Relaxed surfaces of Ni2Sn (P63/mmc)

Miller indices refer to the conventional cell with roughly a = 4.3 Å, c = 5.3 Å. A slab's termination, or an adsorbate's site, needn't be the most stable one. Unless it was free, the lattice is the bulk crystal's, which may come from another functional.

A (0001) slab (24 Ni and 12 Sn atoms), relaxed in r2SCAN+rVV10 with the first 14 atoms held:
36
Lattice="4.23 0 0 0 7.3266 0 0 0 29.8883" pbc="T T F"
Ni 0 0 12.343
Ni 2.115 3.663 12.343
Ni 2.115 1.221 13.643
Sn 0 2.442 13.643
Ni 0 4.884 13.643
Sn 2.115 6.106 13.643
Ni 0 0 14.944
Ni 2.115 3.663 14.944
Sn 2.115 1.221 16.245
Ni 0 2.442 16.245
Sn 0 4.884 16.245
Ni 2.115 6.106 16.245
Ni 0 0 17.546
Ni 2.115 3.663 17.546
Sn 2.115 5.526 7.415
Ni 0 6.971 7.577
Sn 0 2.158 8.334
Ni 2.115 0.628 8.555
Ni 0 4.685 8.635
Ni 2.115 3.351 9.666
Ni 2.115 5.845 9.945
Ni 0 7.262 9.881
Ni 0 2.433 10.997
Sn 2.115 1.002 11.064
Sn 0 4.94 11.113
Sn 0 2.661 18.824
Sn 2.115 6.05 18.775
Ni 2.115 1.23 18.891
Ni 0 5.145 19.943
Ni 2.115 3.728 20.007
Ni 0 0.313 20.222
Ni 0 3.035 21.333
Ni 2.115 6.305 21.254
Sn 2.115 1.505 21.555
Ni 2.115 4.019 22.312
Sn 0 5.464 22.474

A (0001) slab (12 Ni and 6 Sn atoms), relaxed in r2SCAN+rVV10 with the first 6 atoms held:
18
Lattice="4.23 0 0 -2.115 3.6633 0 0 0 28.5876" pbc="T T F"
Ni 0 0 12.343
Ni 2.115 1.221 13.643
Sn 0 2.442 13.643
Ni 0 0 14.944
Sn 2.115 1.221 16.245
Ni 0 2.442 16.245
Sn 0 2.442 7.043
Ni 0 0 7.653
Ni 2.115 1.221 8.478
Ni 0 2.442 9.567
Ni 0 0 9.952
Sn 2.115 1.221 11.018
Ni 0 0 17.571
Sn 0 2.442 18.774
Ni 2.115 1.221 18.942
Ni 0 0 20.25
Ni 0 2.442 21.237
Sn 2.115 1.221 21.576

A (11-20) slab (40 Ni and 20 Sn atoms), relaxed in r2SCAN+rVV10:
60
Lattice="8.986 0 0 2.9613 8.484 0 0 0 22.7401" pbc="T T F"
Sn 5.059 2.031 5.995
Sn 9.253 1.887 7.019
Sn 6.309 6.026 7.025
Sn 2.651 6.704 7.038
Ni 6.996 0.724 7.136
Ni 4.452 4.286 7.158
Ni 2.87 2.133 7.322
Ni 6.888 3.336 7.266
Ni 4.713 8.157 7.335
Ni 7.388 8.407 7.317
Ni 1.687 4.286 7.397
Ni 9.032 6.553 7.376
Ni 5.13 2.078 8.592
Sn 8.606 4.553 8.903
Ni 0.008 0.003 9.235
Ni 4.463 6.386 9.224
Sn 2.977 0.567 9.299
Ni 7.536 2.114 9.314
Ni 1.214 2.502 9.308
Sn 3.3 3.915 9.319
Ni 5.965 4.339 9.334
Ni 10.668 5.982 9.268
Ni 7.151 6.717 9.343
Sn 9.214 8.197 9.262
Sn 5.686 2.466 11.182
Ni 7.77 3.924 11.175
Ni 4.783 8.14 11.25
Ni 4.495 0 11.349
Ni 1.483 4.242 11.349
Ni 8.979 6.331 11.269
Sn 2.753 6.753 11.31
Ni 7.168 0.344 11.447
Sn 9.199 1.731 11.388
Ni 2.973 2.154 11.428
Ni 4.181 4.561 11.522
Sn 6.266 6.019 11.515
Sn 2.737 0.288 13.435
Ni 4.801 1.768 13.354
Ni 1.284 2.503 13.429
Ni 5.987 4.145 13.363
Sn 8.651 4.57 13.379
Ni 10.738 5.983 13.389
Ni 4.416 6.371 13.384
Sn 8.975 7.918 13.398
Ni 7.488 2.099 13.473
Ni 11.944 8.482 13.463
Sn 3.346 3.932 13.794
Ni 6.822 6.407 14.105
Ni 2.92 1.932 15.321
Ni 10.264 4.199 15.301
Ni 4.564 0.078 15.38
Ni 7.239 0.328 15.362
Ni 5.064 5.149 15.431
Ni 9.082 6.352 15.375
Ni 7.5 4.198 15.539
Ni 4.956 7.761 15.562
Sn 9.301 1.781 15.659
Sn 5.643 2.459 15.672
Sn 2.698 6.598 15.679
Sn 6.893 6.453 16.702

A (10-12) slab (20 Ni and 10 Sn atoms), relaxed in r2SCAN+rVV10:
30
Lattice="4.23 0 0 0 8.986 0 0 0 23.471" pbc="T T F"
Sn 0 7.033 6.697
Sn 0 4.046 7.231
Ni 2.115 8.16 7.457
Ni 2.115 5.666 7.66
Ni 0 1.513 7.873
Ni 2.115 3.13 8.232
Ni 0 8.331 8.872
Ni 0 5.878 9.186
Sn 2.115 0.9 9.265
Ni 0 3.062 9.729
Ni 2.115 7.308 9.759
Sn 2.115 4.807 10.128
Ni 2.115 2.578 11.183
Sn 0 7.42 11.34
Ni 2.115 0.025 11.736
Ni 0 4.519 11.736
Sn 0 1.617 12.131
Ni 2.115 6.459 12.288
Sn 2.115 4.23 13.343
Ni 2.115 1.729 13.712
Ni 0 5.975 13.742
Sn 2.115 8.137 14.206
Ni 0 3.159 14.285
Ni 0 0.706 14.599
Ni 2.115 5.907 15.239
Ni 0 7.524 15.598
Ni 2.115 3.371 15.811
Ni 2.115 0.877 16.014
Sn 0 4.991 16.24
Sn 0 2.004 16.774

A (10-10) slab (32 Ni and 16 Sn atoms), relaxed in r2SCAN+rVV10 with the first 20 atoms held:
48
Lattice="5.2028 0 0 0 8.4601 0 0 0 28.9333" pbc="T T F"
Sn 1.301 2.115 12.024
Ni 3.902 2.115 12.024
Sn 1.301 6.345 12.024
Ni 3.902 6.345 12.024
Ni 0 0 13.246
Ni 2.601 0 13.246
Ni 0 4.23 13.246
Ni 2.601 4.23 13.246
Ni 1.301 2.115 14.467
Sn 3.902 2.115 14.467
Ni 1.301 6.345 14.467
Sn 3.902 6.345 14.467
Sn 1.301 0 15.688
Ni 3.902 0 15.688
Sn 1.301 4.23 15.688
Ni 3.902 4.23 15.688
Ni 0 2.115 16.909
Ni 2.601 2.115 16.909
Ni 0 6.345 16.909
Ni 2.601 6.345 16.909
Sn 3.902 6.345 7.498
Ni 1.301 6.345 7.652
Sn 1.301 0.355 8.177
Sn 1.301 3.875 8.177
Ni 3.902 0.363 8.258
Ni 3.902 3.867 8.258
Ni 2.616 2.115 9.656
Ni 5.188 2.115 9.656
Ni 0.025 6.345 9.757
Ni 2.576 6.345 9.757
Ni 1.301 0.008 10.72
Ni 1.301 4.222 10.72
Sn 3.902 4.236 10.725
Sn 3.902 8.454 10.725
Sn 3.902 4.437 18.179
Sn 3.902 8.253 18.179
Ni 1.301 4.732 18.32
Ni 1.301 7.958 18.32
Sn 1.301 2.115 19.055
Ni 3.902 2.115 19.136
Ni 3.902 6.345 19.952
Ni 0.001 0.173 20.404
Ni 2.601 0.173 20.404
Ni 0.001 4.057 20.404
Ni 2.601 4.057 20.404
Sn 1.301 6.345 20.447
Ni 1.301 2.115 21.473
Sn 3.902 2.115 21.72

A (21-30) slab (32 Ni and 16 Sn atoms), relaxed in r2SCAN+rVV10 with the first 20 atoms held:
48
Lattice="5.2028 0 0 0 11.1916 0 0 0 24.8953" pbc="T T F"
Ni 1.301 5.596 10.371
Sn 3.902 5.596 10.371
Sn 1.301 3.198 10.832
Ni 3.902 3.198 10.832
Ni 0 0.799 11.294
Ni 2.601 0.799 11.294
Ni 1.301 9.593 11.755
Sn 3.902 9.593 11.755
Sn 1.301 7.195 12.217
Ni 3.902 7.195 12.217
Ni 0 4.796 12.678
Ni 2.601 4.796 12.678
Ni 1.301 2.398 13.14
Sn 3.902 2.398 13.14
Sn 1.301 0 13.601
Ni 3.902 0 13.601
Ni 0 8.793 14.063
Ni 2.601 8.793 14.063
Ni 1.301 6.395 14.525
Sn 3.902 6.395 14.525
Ni 0.051 11.119 7.499
Ni 2.55 11.119 7.499
Sn 3.902 8.947 7.653
Ni 1.301 8.771 7.811
Sn 1.301 6.239 7.879
Ni 3.902 6.477 8.089
Sn 3.902 1.977 8.286
Ni 1.301 1.877 8.609
Ni 0.021 4.124 8.718
Ni 2.581 4.124 8.718
Ni 3.902 10.831 9.543
Sn 1.301 10.565 9.555
Ni 0.008 7.987 9.951
Ni 2.593 7.987 9.951
Sn 1.301 3.943 15.104
Ni 0.002 1.576 15.232
Ni 2.599 1.576 15.232
Ni 3.902 3.79 15.463
Ni 1.301 10.438 16.009
Sn 3.902 10.597 16.087
Ni 3.902 8.109 16.305
Ni 0.031 5.771 16.609
Ni 2.571 5.771 16.609
Sn 1.301 8.006 16.564
Ni 3.902 1.912 17.246
Sn 1.301 1.338 17.509
Ni 1.301 3.849 17.642
Sn 3.902 4.253 18.116
